Relaxed structures from a DFT study of a free-standing (100) film of 9 cation layers cut from rock salt (Fm-3m) GaN; bare

They can include metastable forms, forms that only their symmetry keeps from distorting, and reference structures, such as a clean host or a free molecule. Many lattices were held, and may come from another functional. Learned potentials proposed many of the starting structures, and made any amorphous part.

A film (9 Ga and 9 N atoms), relaxed in r2SCAN+rVV10:
18
Lattice="2.9824 0 0 0 2.9824 0 0 0 30.9" pbc="T T F"
N 0.002 2.981 7.009
Ga 1.493 1.489 7.063
N 1.493 1.49 9.131
Ga 0.002 2.981 9.117
Ga 1.493 1.49 11.235
N 0.002 2.981 11.233
N 1.494 1.491 13.342
Ga 0.003 2.982 13.342
N 0.004 0 15.45
Ga 1.495 1.491 15.45
Ga 0.005 0.001 17.558
N 1.496 1.492 17.558
N 0.006 0.001 19.667
Ga 1.497 1.493 19.665
Ga 0.006 0.002 21.783
N 1.497 1.493 21.77
Ga 1.497 1.493 23.837
N 0.006 0.002 23.891
